Relaxed surfaces of Li2SiSe3 (Cmc21)

Miller indices refer to the conventional cell with roughly a = 12.2 Å, b = 7.0 Å, c = 6.2 Å. A slab's termination, or an adsorbate's site, needn't be the most stable one. Unless it was free, the lattice is the bulk crystal's, which may come from another functional.

A (100) slab (8 Li, 12 Se and 4 Si atoms), relaxed in r2SCAN+rVV10:
24
Lattice="6.3323 0 0 0 7.0707 0 0 0 24.1432" pbc="T T F"
Se 5.736 2.067 7.021
Se 2.57 5.004 7.021
Li 3.315 2.617 7.404
Li 0.149 4.454 7.404
Si 6.213 1.177 8.984
Si 3.047 5.894 8.984
Se 2.253 1.018 9.134
Se 5.419 6.053 9.134
Se 5.618 2.248 10.845
Se 2.452 4.822 10.845
Li 3.128 2.405 11.133
Li 6.294 4.666 11.133
Li 6.294 1.131 13.01
Li 3.128 5.94 13.01
Se 2.452 1.287 13.298
Se 5.618 5.784 13.298
Se 5.419 2.517 15.009
Se 2.253 4.553 15.009
Si 3.047 2.359 15.16
Si 6.213 4.712 15.16
Li 0.149 0.918 16.739
Li 3.315 6.152 16.739
Se 2.57 1.469 17.123
Se 5.736 5.602 17.123

A (010) slab (12 Li, 18 Se and 6 Si atoms), relaxed in r2SCAN+rVV10:
36
Lattice="6.3323 0 0 0 12.149 0 0 0 22.5815" pbc="T T F"
Se 5.397 0 6.802
Se 5.805 4.201 7.182
Se 5.805 7.948 7.182
Li 3.36 4.003 7.397
Li 3.36 8.146 7.397
Si 3.456 0 7.721
Se 2.401 1.852 8.217
Se 2.401 10.298 8.217
Li 6.178 1.919 8.337
Si 6.212 6.075 8.277
Li 6.178 10.23 8.337
Se 2.285 6.075 8.51
Se 5.421 6.075 10.511
Li 3.109 2.026 10.692
Si 3.058 6.075 10.704
Li 3.109 10.123 10.692
Se 5.624 1.866 10.832
Se 5.624 10.284 10.832
Se 2.458 4.209 11.75
Se 2.458 7.94 11.75
Si 6.224 0 11.877
Li 6.275 4.049 11.889
Li 6.275 8.1 11.889
Se 2.254 0 12.071
Se 5.451 0 14.071
Li 3.012 4.155 14.244
Li 3.012 7.994 14.244
Si 3.046 0 14.305
Se 5.567 4.223 14.365
Se 5.567 7.926 14.365
Si 0.29 6.075 14.861
Li 0.193 2.072 15.185
Li 0.193 10.077 15.185
Se 2.639 1.873 15.4
Se 2.639 10.276 15.4
Se 2.231 6.075 15.78

A (110) slab (8 Li, 12 Se and 4 Si atoms), relaxed in r2SCAN+rVV10:
24
Lattice="6.3323 0 0 0 7.0284 0 0 0 24.4805" pbc="T T F"
Se 5.413 6.72 6.872
Se 2.595 4.235 6.951
Li 0.141 4.514 7.501
Si 3.458 6.123 7.587
Se 2.391 0.448 8.954
Li 3.163 2.884 9.063
Li 6.186 0.444 9.16
Se 5.684 2.95 9.371
Si 6.207 4.039 11.235
Li 3.098 6.456 11.18
Se 2.254 3.991 11.338
Se 5.608 6.177 11.273
Se 5.42 2.952 13.142
Se 2.442 0.767 13.208
Si 3.041 2.904 13.245
Li 6.264 0.488 13.3
Se 2.517 3.994 15.11
Li 3.02 6.499 15.32
Li 6.329 4.06 15.418
Se 5.557 6.496 15.526
Si 0.292 0.821 16.894
Li 3.307 2.429 16.98
Se 5.761 2.709 17.53
Se 2.246 0.223 17.608

A (310) slab (12 Li, 18 Se and 6 Si atoms), relaxed in r2SCAN+rVV10 with the first 24 atoms held:
36
Lattice="6.3323 0 0 0 12.2224 0 0 0 25.7054" pbc="T T F"
Se 2.511 5.086 10.295
Si 6.255 0.901 10.523
Li 0.014 4.898 10.544
Se 2.511 9.303 10.544
Se 2.297 0.807 10.578
Li 0.014 8.993 10.58
Se 5.677 2.725 11.647
Li 3.18 3.035 11.612
Li 3.18 7.129 11.647
Se 5.463 11.22 11.614
Si 3.089 11.126 11.668
Se 5.677 6.942 11.896
Se 2.511 11.173 13.809
Si 6.255 6.988 14.038
Li 0.014 2.857 14.094
Se 2.511 3.167 14.058
Se 2.297 6.894 14.092
Li 0.014 10.985 14.058
Se 5.463 5.085 15.128
Li 3.18 9.121 15.126
Li 3.18 0.994 15.161
Si 3.089 4.99 15.182
Se 5.677 8.812 15.161
Se 5.677 0.806 15.41
Se 2.694 3.237 6.982
Li 0.251 3.136 7.694
Se 5.555 5.407 8.141
Li 3.325 1.112 8.248
Se 5.807 0.804 8.354
Si 3.587 4.565 8.457
Si 0.421 1.326 17.249
Se 2.64 5.088 17.351
Li 0.159 4.78 17.457
Se 2.389 0.484 17.564
Li 3.417 2.756 18.011
Se 5.86 2.655 18.724

A (100) slab (12 Li, 18 Se and 6 Si atoms), relaxed in r2SCAN+rVV10 with the first 12 atoms held:
36
Lattice="6.3323 0 0 0 7.0707 0 0 0 30.2177" pbc="T T F"
Li 0.014 1.074 13.105
Li 3.18 5.997 13.105
Se 2.511 1.36 13.228
Se 5.677 5.71 13.228
Si 3.089 2.384 15.109
Se 5.463 2.493 15.109
Se 2.297 4.578 15.109
Si 6.255 4.687 15.109
Se 2.511 1.36 16.99
Se 5.677 5.71 16.99
Li 0.014 1.074 17.113
Li 3.18 5.997 17.113
Se 5.817 2.074 7.05
Se 2.651 4.997 7.05
Li 3.387 2.605 7.383
Li 0.221 4.466 7.383
Si 6.302 1.172 9.008
Si 3.136 5.899 9.008
Se 2.343 1.025 9.126
Se 5.509 6.045 9.126
Se 5.714 2.207 10.89
Se 2.548 4.863 10.89
Li 3.227 2.45 11.087
Li 0.061 4.62 11.087
Li 3.227 2.45 19.131
Li 0.061 4.62 19.131
Se 5.714 2.207 19.328
Se 2.548 4.863 19.328
Se 2.343 1.025 21.091
Se 5.509 6.045 21.091
Si 6.302 1.172 21.21
Si 3.136 5.899 21.21
Li 3.387 2.605 22.834
Li 0.221 4.466 22.834
Se 5.817 2.074 23.168
Se 2.651 4.997 23.168
